Relaxed structures from a DFT study of the reaction Hf-N + NH3 → Hf-NH2 + H-N of one molecule with one Hf-N bond in amorphous Hf2Si2O5N2

They can include metastable forms, forms that only their symmetry keeps from distorting, and reference structures, such as a clean host or a free molecule. Many lattices were held, and may come from another functional. Learned potentials proposed many of the starting structures, and made any amorphous part.

A cell of the film after the reaction (3 H, 20 Hf, 21 N, 50 O and 20 Si atoms), relaxed in r2SCAN+rVV10:
114
Lattice="11.173 -0.1768 -0.0694 -0.1798 10.9036 -0.0753 -0.0705 -0.0753 11.4822" pbc="T T T"
Si 7.092 10.152 -0.066
N 5.728 7.453 0.224
O 7.892 0.728 0.278
O 3.378 8.722 0.279
O 9.666 6.155 0.496
O 4.918 4.971 0.558
Hf 9.761 8.332 0.704
O 4.008 0.323 0.917
N 6.597 3.143 0.936
O 0.785 4.675 0.935
Hf 3.817 6.715 1.058
O 10.294 10.205 1.149
Si 7.521 1.864 1.406
Si 6.566 8.041 1.533
O 6.692 9.702 1.548
O 1.342 1.485 1.655
O 8.125 7.678 1.944
O 8.944 2.288 2.108
O -0.047 7.72 2.121
Si 0.352 0.299 2.196
Hf 1.947 3.494 2.277
O 3.332 4.939 2.253
Hf 10.641 5.53 2.296
Hf 5.134 3.785 2.443
O 3.642 2.349 2.512
O 6.535 1.3 2.583
Hf 3.213 0.395 2.72
H 5.616 6.397 2.82
N 2.948 7.583 2.835
O 6.384 5.226 2.947
N 5.632 7.491 2.866
N 1.213 10.202 2.992
N -0.019 3.815 3.208
O 8.986 5.346 3.171
Si 10.023 2.407 3.277
O 10.778 0.906 3.414
Si 4.283 8.184 3.637
N 4.429 9.925 3.599
Hf 1.235 8.149 3.679
Hf 6.451 10.728 3.775
Hf 7.57 6.541 3.861
O 2.243 3.69 4.332
H 8.427 9.04 4.263
O 8.383 0.471 4.434
N 7.436 8.81 4.424
O 5.226 3.583 4.473
N 0.263 6.439 4.667
N 2.81 0.872 4.842
O 10.695 8.826 4.834
O 9.577 2.654 4.864
Hf 0.825 -0.029 5.125
Si 2.447 2.422 5.338
Hf 0.183 4.284 5.331
O 4.321 7.865 5.257
O 8.933 6.823 5.401
H 7.405 8.943 5.447
O 1.987 9.298 5.413
O 5.798 0.766 5.543
Si 9.108 1.212 5.647
Si 10.449 7.377 5.558
Hf 3.826 10.124 5.618
Si 5.67 4.428 5.737
O 0.892 2.335 5.846
N 6.766 5.761 5.762
N 10.346 0.316 6.306
O 4.357 5.374 6.372
O 3.314 2.94 6.601
O 1.743 5.068 6.613
O 8.038 1.69 6.741
O 5.477 9.34 6.748
Si 6.409 1.617 6.838
Hf 5.553 7.279 6.877
N 5.922 3.28 7.003
Si 3.177 4.472 7.044
N 10.217 4.644 7.015
Hf 8.455 5.892 7.21
N 10.38 7.392 7.321
O 3.663 0.057 7.529
O 7.603 7.792 7.846
Si 10.772 0.389 7.925
Hf 0.652 6.126 7.965
O 1.198 0.151 8.101
O 6.147 0.839 8.226
O 7.987 4.011 8.424
O 6.205 5.703 8.385
Si 6.344 4.042 8.469
O 1.927 7.538 8.532
O 3.269 4.543 8.639
Hf 5.012 10.068 8.585
O 10.698 1.791 8.691
O 9.705 10.241 8.68
Si 2.647 0.428 8.761
Hf 10.005 3.55 8.844
O 5.058 7.921 8.783
Hf 9.395 8.376 8.91
O 3.056 1.915 9.242
O 8.861 6.288 9.488
N 0.423 4.941 9.595
Si 3.617 3.36 9.723
N 5.376 3.515 9.814
N 2.98 10.145 9.788
Hf 6.576 7.239 9.957
Hf 1.806 8.221 10.32
O 10.901 8.19 10.45
N 5.559 10.074 10.579
O 9.283 3.768 10.719
Si 8.822 5.281 10.819
N 8.039 8.779 10.751
O 7.164 5.297 10.912
O 2.615 3.725 10.969
Si 1.443 4.952 10.963
N 2.224 6.43 11.195
Si 3.969 10.051 11.213
Si 6.028 4.125 11.286

A cell of the film with the gas or its products, at a minimum along the reaction's path (3 H, 20 Hf, 21 N, 50 O and 20 Si atoms), relaxed in r2SCAN+rVV10:
114
Lattice="10.8604 -0.0117 -0.0561 -0.0153 11.3344 -0.1012 -0.0542 -0.1021 10.9051" pbc="T T T"
Hf 5.578 2.894 0.106
N 9.352 4.771 0.148
O 7.457 9.764 0.074
Si 6.007 10.679 0.097
O 3.452 3.48 0.206
O 7.53 6.938 0.51
Hf 9.328 10.995 0.516
O 0.957 5.865 0.644
H 4.505 8.968 0.744
Hf 10.467 3.19 0.832
Si 0.042 7.217 0.96
Hf 5.606 5.975 1.077
Si 8.593 5.798 1.209
O 1.263 8.247 1.411
O 9.909 1.305 1.473
O 7.103 2.562 1.513
N 4.879 8.485 1.582
O 4.323 1.458 1.732
O 1.367 2.493 1.682
O 3.529 6.29 1.828
H 4.293 7.665 1.778
N 5.913 10.797 1.784
N 5.114 4.144 2.038
N 9.695 6.858 2.053
O 9.003 9.812 2.114
Hf 3.226 3.079 2.22
O 7.529 5.07 2.224
Hf 7.038 9.142 2.221
H 4.561 9.084 2.355
Si 4.555 0.11 2.615
Si 6.639 3.683 2.573
O 3.303 10.368 2.614
O 10.228 3.689 2.774
O 0.583 10.727 2.942
O 6.441 7.288 3.007
Hf 1.775 9.116 3.155
Hf 0.614 1.353 3.266
Si 3.15 5.992 3.426
O 2.644 4.492 3.509
Si 9.905 7.188 3.722
O 2.626 1.563 3.813
O 2.062 7.114 3.857
O 7.167 10.094 3.972
Hf 9.49 10.138 4.094
O 4.855 0.474 4.238
O 6.608 3.491 4.181
Si 10.34 4.185 4.314
O 8.497 7.923 4.276
N 0.016 8.528 4.255
N 9.939 0.838 4.458
O 4.382 6.324 4.464
Si 7.044 7.188 4.502
N 10.4 5.836 4.589
O 0.768 3.232 4.879
O 7.491 5.762 5.016
O 3.618 8.841 5.105
Si 3.552 1.106 5.208
N 9.075 3.493 5.235
Si 7.517 4.195 5.348
O 7.471 1.396 5.454
Si 9.043 1.793 5.465
Si 4.47 7.488 5.622
O 6.063 7.94 5.568
O 2.558 11.185 5.614
Hf 6.479 11.117 5.672
Hf 0.916 6.942 5.84
O 3.3 2.697 5.872
O 8.59 10.252 5.933
Si 1.853 3.55 6.095
N 2.069 5.231 6.245
Si 2.824 9.708 6.358
O 4.832 1.039 6.483
N 1.479 8.741 6.733
N 6.936 3.998 6.907
O 9.615 1.46 7.058
N 3.987 7.001 7.162
Hf 5.247 2.861 7.367
N 1.253 2.886 7.56
Si 3.056 5.665 7.575
N 3.991 9.903 7.552
O 0.001 6.709 7.714
N 6.969 0.074 7.831
Hf 8.954 10.747 7.754
O 3.983 4.327 7.893
Si 10.594 2.428 8.015
O 0.247 10.634 8.17
O 9.565 3.705 8.305
Si 7.87 4.075 8.347
O 9.173 8.912 8.457
O 6.466 8.081 8.612
Hf 0.468 8.517 8.566
O 8.243 5.653 8.765
Hf 4.545 8.289 8.835
Hf 4.214 0.048 9.02
O 4.297 2.18 9.01
N 7.005 2.77 9.099
N 2.166 5.535 9.098
Si 7.163 1.072 9.2
Hf 2.538 3.431 9.321
O 10.763 1.519 9.386
Hf 10.629 5.381 9.463
Hf 8.063 7.527 9.502
Si 0.779 0.149 9.564
O 2.328 0.516 9.609
O 2.238 8.289 9.576
O 8.583 0.426 9.798
O 0.72 3.662 10.2
N 10.235 7.373 10.245
N 4.666 9.861 10.188
N 5.974 0.746 10.344
O 4.489 6.848 10.408
O 5.954 4.677 10.525
O 0.179 10.55 10.672
Hf 2.54 6.74 10.77

A cell of the film with the gas or its products, at a minimum along the reaction's path (3 H, 20 Hf, 21 N, 50 O and 20 Si atoms), relaxed in r2SCAN+rVV10:
114
Lattice="10.8604 -0.0117 -0.0561 -0.0153 11.3344 -0.1012 -0.0542 -0.1021 10.9051" pbc="T T T"
H 3.907 9.361 0.026
Si 6.074 10.568 0.126
Hf 5.625 2.821 0.184
N 9.472 4.712 0.232
O 7.586 9.754 0.191
O 3.507 3.278 0.263
O 7.572 6.846 0.483
Hf 9.55 10.88 0.485
O 1.101 6.056 0.675
N 3.231 8.947 0.706
H 2.43 9.573 0.685
Hf 10.554 3.091 0.854
Si 0.043 7.283 1.024
Hf 5.635 5.929 1.074
Si 8.635 5.736 1.234
O 10.006 1.19 1.484
O 7.173 2.543 1.609
H 3.691 9.047 1.605
O 1.426 2.39 1.75
O 0.905 8.481 1.672
O 3.679 6.422 1.811
N 5.663 10.347 1.769
O 4.457 1.33 1.909
N 5.135 4.093 2.068
N 9.691 6.806 2.078
O 9.164 9.855 2.172
Hf 3.291 2.959 2.288
O 7.526 5.071 2.262
Hf 7.237 9.185 2.303
Si 6.657 3.66 2.64
Si 4.514 11.263 2.635
O 10.286 3.55 2.836
O 6.264 7.402 2.814
O 3.183 10.377 2.849
Si 3.16 6.006 3.333
O 0.579 10.764 3.262
Hf 0.62 1.407 3.406
O 2.64 4.505 3.369
Hf 1.711 9.087 3.383
Si 9.836 7.168 3.746
O 2.002 7.036 3.82
O 2.661 1.541 3.901
O 7.296 10.311 3.933
O 8.329 7.915 4.066
Hf 9.524 10.214 4.182
O 6.614 3.472 4.254
Si 6.879 7.172 4.332
O 4.895 0.343 4.355
Si 10.342 4.153 4.351
O 4.38 6.297 4.406
N 10.765 8.456 4.374
N 9.874 0.905 4.548
N 10.332 5.809 4.614
O 0.79 3.219 4.941
O 7.345 5.788 4.935
O 3.498 8.777 5.021
Si 3.588 1.079 5.289
N 9.063 3.52 5.293
Si 7.514 4.25 5.393
O 5.981 8.026 5.393
Si 4.418 7.477 5.544
Si 8.993 1.831 5.584
O 7.424 1.422 5.691
O 2.582 11.191 5.735
Hf 6.483 11.055 5.764
O 3.362 2.69 5.888
Hf 0.884 6.907 5.868
O 8.524 10.204 6.008
Si 1.914 3.529 6.137
N 2.088 5.209 6.256
Si 2.885 9.671 6.355
O 4.858 1.024 6.591
N 1.53 8.716 6.722
N 7.022 4.091 6.985
N 4.051 6.936 7.089
O 9.648 1.472 7.151
N 4.248 9.797 7.349
Hf 5.383 2.868 7.432
N 1.355 2.857 7.612
Si 3.104 5.63 7.573
O 0.039 6.695 7.759
Hf 8.977 10.74 7.808
O 4.059 4.297 7.882
N 6.934 0.023 7.983
Si 10.7 2.399 8.074
O 0.269 10.649 8.108
O 9.698 3.684 8.389
Si 7.996 4.046 8.402
O 6.68 7.947 8.404
Hf 0.529 8.524 8.558
O 9.233 8.958 8.567
Hf 4.793 8.176 8.676
Hf 4.516 -0.004 8.803
O 8.387 5.601 8.854
O 4.451 2.153 9.059
N 7.134 2.724 9.113
N 2.281 5.51 9.121
Si 7.263 1.044 9.331
O 2.551 0.308 9.382
Hf 2.648 3.429 9.36
O 2.295 8.236 9.396
Si 0.976 0.096 9.468
O 0.121 1.51 9.5
Hf 8.167 7.464 9.537
Hf 10.762 5.39 9.556
O 8.727 0.41 9.838
N 4.965 9.787 9.938
O 0.857 3.685 10.32
N 10.253 7.378 10.288
O 4.69 6.886 10.379
N 6.118 0.703 10.52
O 5.946 4.583 10.532
O 0.422 10.497 10.607
Hf 2.722 6.86 10.801

A cell of the film with the gas or its products, at a minimum along the reaction's path (3 H, 20 Hf, 21 N, 50 O and 20 Si atoms), relaxed in r2SCAN+rVV10:
114
Lattice="10.8604 -0.0117 -0.0561 -0.0153 11.3344 -0.1012 -0.0542 -0.1021 10.9051" pbc="T T T"
Hf 5.59 2.95 0.116
Si 5.984 10.681 0.075
O 3.451 3.48 0.206
N 9.358 4.743 0.164
O 7.45 9.844 0.167
O 7.569 6.933 0.514
Hf 9.384 10.954 0.499
O 0.954 5.857 0.636
H 4.691 8.664 0.589
Hf 10.468 3.163 0.835
Si 0.031 7.198 0.964
Hf 5.567 6.062 1.066
Si 8.591 5.767 1.224
N 5.224 8.23 1.349
O 1.227 8.248 1.414
O 9.908 1.269 1.466
O 7.055 2.568 1.578
O 1.367 2.461 1.695
H 5.106 9.794 1.734
O 4.32 1.48 1.807
O 3.494 6.374 1.804
N 5.682 10.672 1.798
N 5.083 4.196 2.046
N 9.691 6.841 2.063
O 9.055 9.774 2.107
Hf 3.217 3.114 2.216
H 4.604 8.154 2.155
Hf 7.108 9.062 2.24
O 7.551 5.066 2.27
Si 6.598 3.727 2.604
O 3.235 10.328 2.595
Si 4.403 0.139 2.696
O 10.23 3.642 2.786
O 6.462 7.257 3.046
O 0.564 10.725 2.998
Hf 1.749 9.082 3.168
Hf 0.598 1.357 3.293
Si 3.13 6.02 3.38
O 2.613 4.52 3.487
Si 9.889 7.179 3.73
O 2.622 1.532 3.836
O 2.013 7.094 3.861
O 7.182 10.152 3.917
Hf 9.481 10.146 4.103
O 6.558 3.547 4.22
O 4.805 0.426 4.297
Si 10.319 4.17 4.318
O 8.472 7.943 4.262
N -0.011 8.518 4.289
O 4.36 6.353 4.425
N 9.9 0.843 4.468
Si 7.031 7.196 4.549
N 10.363 5.822 4.597
O 0.754 3.221 4.886
O 7.484 5.798 5.124
O 3.549 8.845 5.064
N 9.045 3.487 5.237
Si 3.518 1.104 5.264
Si 7.5 4.213 5.38
O 7.423 1.387 5.485
Si 8.997 1.79 5.478
Si 4.425 7.506 5.59
O 6.018 7.995 5.553
Hf 6.454 11.085 5.695
O 2.512 11.199 5.671
Hf 0.887 6.938 5.849
O 3.292 2.706 5.88
O 8.526 10.239 5.944
Si 1.836 3.549 6.103
N 2.04 5.226 6.248
Si 2.805 9.699 6.356
O 4.8 1.032 6.534
N 1.475 8.725 6.75
N 6.939 3.981 6.939
O 9.585 1.45 7.067
N 3.965 6.99 7.126
Hf 5.237 2.874 7.381
N 4.043 9.868 7.483
N 1.249 2.867 7.561
Si 3.027 5.667 7.576
O -0.028 6.712 7.72
Hf 8.924 10.733 7.767
N 6.919 0.062 7.877
O 3.965 4.336 7.898
Si 10.593 2.401 8.015
O 0.215 10.623 8.13
O 9.576 3.679 8.32
Si 7.884 4.045 8.367
O 9.157 8.916 8.494
O 6.49 8.054 8.626
Hf 0.46 8.515 8.579
O 8.274 5.62 8.76
Hf 4.563 8.252 8.791
Hf 4.281 0.039 8.932
O 4.31 2.187 9.023
N 7.024 2.759 9.132
N 2.117 5.529 9.09
Si 7.166 1.068 9.243
Hf 2.533 3.433 9.322
O 10.792 1.491 9.38
Si 0.812 0.12 9.51
O 2.367 0.457 9.496
Hf 10.649 5.364 9.467
Hf 8.087 7.461 9.499
O 2.232 8.309 9.573
O 8.597 0.408 9.802
N 4.7 9.851 10.118
O 0.727 3.636 10.216
O 4.435 6.728 10.245
N 10.23 7.356 10.248
N 5.986 0.77 10.41
O 5.998 4.701 10.534
O 0.23 10.519 10.628
Hf 2.537 6.764 10.776

A cell of the film after the reaction (3 H, 20 Hf, 21 N, 50 O and 20 Si atoms), relaxed in r2SCAN+rVV10:
114
Lattice="10.8604 -0.0117 -0.0561 -0.0153 11.3344 -0.1012 -0.0542 -0.1021 10.9051" pbc="T T T"
Si 6.002 10.642 0.05
Hf 5.599 2.97 0.088
O 7.459 9.772 0.096
O 3.464 3.431 0.185
N 9.349 4.724 0.152
O 7.556 6.927 0.539
Hf 9.389 10.921 0.456
O 0.947 5.845 0.622
H 4.683 8.848 0.691
Hf 10.469 3.141 0.811
Si 0.014 7.177 0.955
Hf 5.536 6.122 1.097
Si 8.574 5.734 1.221
O 9.898 1.243 1.426
O 1.212 8.226 1.403
N 5.236 8.35 1.389
O 6.991 2.503 1.622
O 1.367 2.438 1.668
O 4.242 1.371 1.787
O 3.493 6.408 1.817
N 5.944 10.862 1.804
N 5.064 4.19 2.037
H 6.539 0.372 2.088
N 9.682 6.811 2.052
O 9.04 9.792 2.087
Hf 3.225 3.06 2.2
H 4.678 8.391 2.243
Hf 7.096 9.026 2.222
O 7.575 5.007 2.287
O 3.319 10.175 2.505
Si 4.438 0.007 2.633
Si 6.565 3.712 2.613
O 10.24 3.609 2.768
O 6.425 7.19 3.028
O 0.606 10.706 2.978
Hf 1.753 9.047 3.154
Hf 0.598 1.339 3.27
O 2.598 4.497 3.442
Si 3.118 5.998 3.379
Si 9.876 7.154 3.714
O 2.598 1.52 3.833
O 1.999 7.07 3.866
O 7.172 10.105 3.925
Hf 9.472 10.123 4.087
O 4.778 0.344 4.246
O 6.512 3.542 4.234
O 8.443 7.913 4.211
Si 10.311 4.151 4.298
N -0.027 8.496 4.269
N 9.902 0.817 4.444
O 4.336 6.315 4.445
Si 7.011 7.158 4.527
N 10.35 5.801 4.587
O 0.745 3.212 4.881
O 7.482 5.78 5.133
O 3.546 8.824 5.073
Si 3.513 1.071 5.224
N 9.028 3.464 5.2
O 7.421 1.353 5.418
Si 8.991 1.769 5.443
Si 7.489 4.193 5.375
O 6.009 7.966 5.534
Si 4.417 7.482 5.595
Hf 6.447 11.062 5.671
O 2.506 11.175 5.651
Hf 0.869 6.923 5.843
O 3.289 2.689 5.865
O 8.535 10.211 5.93
Si 1.833 3.54 6.092
N 2.035 5.22 6.243
Si 2.796 9.686 6.357
O 4.806 1.021 6.462
N 1.464 8.708 6.743
N 6.936 3.95 6.937
O 9.575 1.452 7.039
N 3.965 6.989 7.142
Hf 5.207 2.861 7.325
N 4.018 9.877 7.502
N 1.243 2.862 7.55
Si 3.02 5.665 7.575
O -0.038 6.703 7.719
Hf 8.923 10.735 7.745
N 6.928 0.087 7.836
O 3.958 4.329 7.88
Si 10.578 2.406 7.991
O 0.216 10.627 8.1
O 9.569 3.692 8.295
Si 7.872 4.052 8.371
O 9.149 8.923 8.499
O 6.468 8.068 8.627
Hf 0.447 8.513 8.572
O 8.246 5.631 8.765
Hf 4.542 8.262 8.806
Hf 4.255 0.046 8.957
O 4.314 2.181 8.979
N 2.125 5.528 9.095
Si 7.161 1.073 9.219
N 7.039 2.769 9.164
Hf 2.529 3.424 9.309
O 10.761 1.49 9.357
Si 0.799 0.13 9.482
O 2.347 0.498 9.493
Hf 10.639 5.362 9.458
Hf 8.062 7.483 9.518
O 2.22 8.307 9.566
O 8.584 0.39 9.784
O 0.724 3.628 10.198
N 10.214 7.35 10.242
N 4.653 9.861 10.155
O 4.433 6.764 10.287
N 5.979 0.745 10.372
O 6.002 4.73 10.572
O 0.239 10.502 10.591
Hf 2.524 6.777 10.786

A cell of the film with the gas or its products, at a minimum along the reaction's path (3 H, 20 Hf, 21 N, 50 O and 20 Si atoms), relaxed in r2SCAN+rVV10:
114
Lattice="11.173 -0.1768 -0.0694 -0.1798 10.9036 -0.0753 -0.0705 -0.0753 11.4822" pbc="T T T"
Si 7.239 10.244 -0.005
O 7.763 0.916 0.158
O 3.417 8.684 0.204
O 4.957 5.088 0.442
O 9.662 6.219 0.439
N 5.87 7.568 0.709
Hf 9.87 8.34 0.739
O 0.759 4.713 0.864
O 4.259 0.236 1.034
N 6.659 3.357 0.996
O 10.356 10.252 0.991
Hf 3.889 6.735 1.074
Si 7.5 1.978 1.389
O 1.385 1.484 1.586
O 6.955 9.904 1.637
Si 6.789 8.253 1.916
O 8.993 2.226 1.993
O 0.145 7.615 2.019
Si 0.41 0.27 2.077
O 3.239 4.961 2.127
O 8.373 7.801 2.134
Hf 1.906 3.501 2.21
Hf 10.589 5.497 2.235
O 3.632 2.412 2.409
Hf 5.07 3.922 2.405
O 6.597 1.381 2.627
Hf 3.201 0.456 2.707
N 3.22 7.632 2.814
N 1.267 10.128 2.826
O 8.817 5.153 2.894
O 5.83 5.657 3.004
Si 10.003 2.338 3.212
N -0.082 3.789 3.17
O 10.777 0.833 3.299
N 6.199 8.271 3.536
Hf 1.377 8.107 3.572
N 4.303 10.048 3.697
Hf 6.362 10.699 3.682
Hf 7.504 6.243 3.813
Si 4.458 8.28 3.754
O 5.328 3.4 4.337
O 2.197 3.685 4.266
N 0.169 6.442 4.526
O 10.658 8.799 4.546
O 8.303 -0.024 4.603
O 9.408 2.408 4.733
N 2.576 0.889 4.779
Hf 0.485 10.767 4.903
Si 2.262 2.426 5.304
Hf 0.142 4.349 5.27
O 8.799 7.03 5.307
O 3.982 7.882 5.288
Si 10.375 7.435 5.401
O 1.817 9.308 5.416
H 6.429 8.259 5.543
O 5.753 0.635 5.618
Si 9.043 1.007 5.612
Si 5.775 4.198 5.638
N 7.159 5.145 5.572
Hf 3.608 10.224 5.661
O 0.751 2.513 5.891
H 6.642 6.654 5.989
O 4.377 5.223 6.126
N 10.392 0.265 6.3
N 6.386 7.614 6.328
O 3.224 2.848 6.531
O 1.771 5.109 6.529
O 8.012 1.593 6.693
Si 6.394 1.534 6.863
Si 3.188 4.388 6.905
N 10.214 4.717 6.938
N 5.826 3.154 7.013
O 4.786 9.229 7.012
H 7 7.936 7.1
Hf 8.453 5.895 7.15
Hf 4.491 7.196 7.242
N 10.446 7.485 7.179
O 3.56 0.283 7.568
Hf 0.64 6.134 7.887
Si 10.712 0.394 7.957
O 5.941 5.745 8.129
O 6.217 0.782 8.284
O 7.911 4.151 8.34
O 2.29 7.386 8.257
O 1.116 0.236 8.402
Si 6.259 4.137 8.357
O 3.37 4.558 8.499
O 7.753 7.687 8.475
O 10.462 1.835 8.599
O 9.622 10.211 8.639
Hf 4.912 10.186 8.68
Hf 9.967 3.651 8.823
Si 2.619 0.564 8.861
Hf 9.588 8.321 8.948
O 4.841 7.968 9.115
O 3.081 2.026 9.328
O 9.373 6.054 9.329
N 0.554 4.873 9.485
Si 3.688 3.471 9.708
N 5.441 3.597 9.799
N 3.072 10.28 9.868
Hf 2.02 8.164 10.139
Hf 6.473 7.632 10.253
O -0.025 8.336 10.445
N 5.703 9.853 10.641
O 9.224 3.788 10.7
Si 8.879 5.344 10.722
O 7.213 5.509 10.766
Si 1.482 4.984 10.906
N 8.187 8.856 10.914
O 2.692 3.82 10.956
N 2.293 6.45 11.111
Si 6.12 4.272 11.236
Si 4.078 10.005 11.284

A cell of the film with the gas or its products, at a minimum along the reaction's path (3 H, 20 Hf, 21 N, 50 O and 20 Si atoms), relaxed in r2SCAN+rVV10:
114
Lattice="11.173 -0.1768 -0.0694 -0.1798 10.9036 -0.0753 -0.0705 -0.0753 11.4822" pbc="T T T"
Si 7.246 10.177 -0.031
O 7.772 0.848 0.182
O 3.393 8.616 0.195
O 4.926 4.999 0.437
O 9.657 6.143 0.462
N 5.864 7.503 0.634
Hf 9.905 8.277 0.698
O 0.748 4.695 0.859
O 4.229 0.176 0.979
N 6.637 3.268 1.017
O 10.393 10.179 1.017
Hf 3.894 6.663 1.073
Si 7.448 1.872 1.445
O 1.418 1.428 1.55
O 6.967 9.815 1.597
Si 6.809 8.169 1.841
O 0.16 7.587 2.008
Si 0.448 0.233 2.083
O 8.936 2.193 2.054
O 3.237 4.908 2.124
O 8.401 7.755 2.063
Hf 1.904 3.449 2.17
Hf 10.558 5.474 2.287
O 3.646 2.354 2.423
Hf 5.069 3.863 2.416
O 6.509 1.249 2.628
Hf 3.283 0.391 2.714
N 3.244 7.567 2.843
O 5.835 5.625 2.922
N 1.302 10.107 2.862
O 8.821 5.157 3.045
N -0.053 3.764 3.119
Si 10.023 2.32 3.196
O 10.848 0.844 3.301
N 6.243 8.165 3.462
Hf 1.391 8.073 3.567
N 4.384 9.954 3.695
Si 4.523 8.188 3.753
Hf 6.483 10.552 3.769
Hf 7.417 6.269 3.871
O 2.217 3.616 4.246
O 8.454 0.378 4.303
O 5.332 3.476 4.38
N 0.171 6.394 4.534
O 10.699 8.78 4.59
N 2.688 0.808 4.793
O 9.568 2.582 4.778
Hf 0.559 10.765 4.923
Si 2.323 2.353 5.265
Hf 0.098 4.242 5.265
O 8.8 7.032 5.307
O 4.162 7.791 5.323
Si 10.397 7.389 5.406
H 8.256 9.097 5.401
O 1.904 9.246 5.395
O 5.727 0.667 5.59
Si 9.097 1.146 5.556
Hf 3.722 10.123 5.646
Si 5.656 4.307 5.694
N 6.882 5.46 5.708
N 7.33 9.423 5.68
O 0.783 2.351 5.791
H 6.824 8.618 6.036
O 4.227 5.197 6.216
N 10.332 0.24 6.259
H 7.484 10.016 6.498
O 7.991 1.666 6.605
O 3.207 2.764 6.558
O 1.667 4.946 6.571
Si 6.369 1.581 6.811
N 10.158 4.719 6.924
N 5.798 3.201 7.017
Si 3.089 4.286 6.979
O 5.035 9.049 7.033
Hf 8.325 6.001 7.151
N 10.451 7.488 7.18
Hf 4.378 7.107 7.341
O 3.615 0.135 7.552
Si 10.711 0.383 7.906
Hf 0.555 6.079 7.855
O 2.399 7.244 8.11
O 6.235 0.767 8.211
O 1.14 0.229 8.281
O 7.846 4.211 8.322
O 5.806 5.767 8.275
O 7.671 7.709 8.256
Si 6.202 4.14 8.397
O 10.469 1.839 8.526
O 3.303 4.455 8.56
Hf 4.977 10.135 8.65
O 9.654 10.208 8.638
Si 2.637 0.467 8.819
Hf 9.895 3.633 8.777
Hf 9.527 8.311 8.928
O 4.694 7.908 9.208
O 3.124 1.913 9.314
O 9.265 6.111 9.365
N 0.476 4.867 9.486
Si 3.663 3.369 9.749
N 5.42 3.518 9.818
N 3.075 10.18 9.818
Hf 2.09 8.058 10.07
Hf 6.433 7.531 10.183
O 0.022 8.268 10.354
N 5.706 9.804 10.606
O 9.187 3.754 10.658
Si 8.851 5.31 10.736
O 7.181 5.433 10.791
N 8.187 8.784 10.836
Si 1.444 4.926 10.893
O 2.616 3.703 10.963
N 2.333 6.358 11.06
Si 4.065 9.93 11.246
Si 6.106 4.184 11.259

A cell of the film with the gas or its products, at a minimum along the reaction's path (3 H, 20 Hf, 21 N, 50 O and 20 Si atoms), relaxed in r2SCAN+rVV10:
114
Lattice="11.173 -0.1768 -0.0694 -0.1798 10.9036 -0.0753 -0.0705 -0.0753 11.4822" pbc="T T T"
Si 7.207 10.275 0.003
O 7.74 0.939 0.154
O 3.411 8.68 0.285
O 4.959 5.092 0.393
O 9.69 6.236 0.407
N 5.825 7.566 0.746
Hf 9.845 8.366 0.776
O 0.754 4.639 0.875
N 6.678 3.371 0.974
O 4.274 0.236 1.08
Hf 3.859 6.704 1.099
O 10.305 10.274 1.074
Si 7.534 2.005 1.392
O 1.367 1.479 1.62
O 6.936 9.931 1.649
Si 6.751 8.288 1.908
O 9.04 2.201 1.985
O 0.12 7.61 2.034
Si 0.393 0.276 2.131
O 3.235 4.921 2.107
O 8.316 7.75 2.121
Hf 10.633 5.458 2.176
Hf 1.892 3.471 2.269
O 3.618 2.387 2.414
Hf 5.059 3.884 2.354
O 6.638 1.422 2.65
Hf 3.196 0.444 2.743
O 8.818 5.051 2.706
O 5.829 5.611 2.934
N 3.244 7.583 2.883
N 1.267 10.126 2.85
N 11.08 3.61 3.167
Si 9.995 2.33 3.26
O 10.795 0.833 3.371
N 6.228 8.254 3.531
Hf 7.568 6.224 3.569
Hf 1.386 8.077 3.587
N 4.319 10.03 3.698
Hf 6.36 10.721 3.687
Si 4.506 8.268 3.757
O 5.247 3.369 4.307
O 2.232 3.687 4.302
N 0.258 6.447 4.524
O 10.664 8.772 4.564
O 8.285 -0.137 4.65
O 9.294 2.333 4.732
N 2.6 0.894 4.846
Hf 0.523 10.722 4.931
O 8.889 6.752 5.071
Hf 0.172 4.42 5.33
O 4.203 7.856 5.326
Si 2.264 2.444 5.366
H 6.303 6.136 5.376
Si 10.357 7.376 5.365
H 6.979 8.063 5.401
O 1.895 9.249 5.382
N 6.895 5.299 5.474
O 5.73 0.684 5.585
Si 9.031 0.93 5.622
Si 5.612 4.158 5.621
Hf 3.665 10.209 5.677
O 0.747 2.555 5.931
O 4.347 5.234 6.163
N 10.422 0.245 6.297
N 7.015 7.803 6.395
O 3.201 2.935 6.596
O 1.728 5.218 6.637
O 8.006 1.454 6.75
Si 6.386 1.501 6.867
N 10.165 4.742 6.894
H 7.281 8.669 6.859
O 5.062 9.352 6.933
N 5.885 3.146 6.966
Si 3.13 4.487 6.987
Hf 8.312 6.087 7.138
Hf 5.089 7.277 7.081
N 10.203 7.5 7.135
O 3.457 0.135 7.606
Si 10.672 0.384 7.967
Hf 0.473 6.179 7.983
O 6.087 5.711 8.054
O 6.094 0.809 8.299
Si 6.318 4.095 8.332
O 7.948 4.16 8.286
O 1.054 0.253 8.506
O 1.806 7.597 8.494
O 10.379 1.816 8.591
O 3.401 4.605 8.563
O 9.534 10.214 8.612
O 7.701 7.613 8.676
Hf 4.853 10.152 8.691
Hf 9.943 3.647 8.763
Si 2.576 0.542 8.92
O 4.854 7.959 9
Hf 9.512 8.344 9.007
O 3.141 2.005 9.291
O 9.474 6.064 9.29
N 0.551 4.802 9.493
Si 3.715 3.463 9.708
N 5.484 3.603 9.771
N 3.017 10.275 9.944
Hf 6.417 7.678 10.305
Hf 1.85 8.222 10.321
O -0.182 8.425 10.582
O 9.202 3.805 10.657
Si 8.91 5.367 10.683
O 7.237 5.55 10.746
N 5.663 9.854 10.654
Si 1.48 4.941 10.905
O 2.71 3.791 10.954
N 8.147 8.891 10.959
Si 6.154 4.296 11.211
N 2.214 6.442 11.19
Si 4.045 10.002 11.329
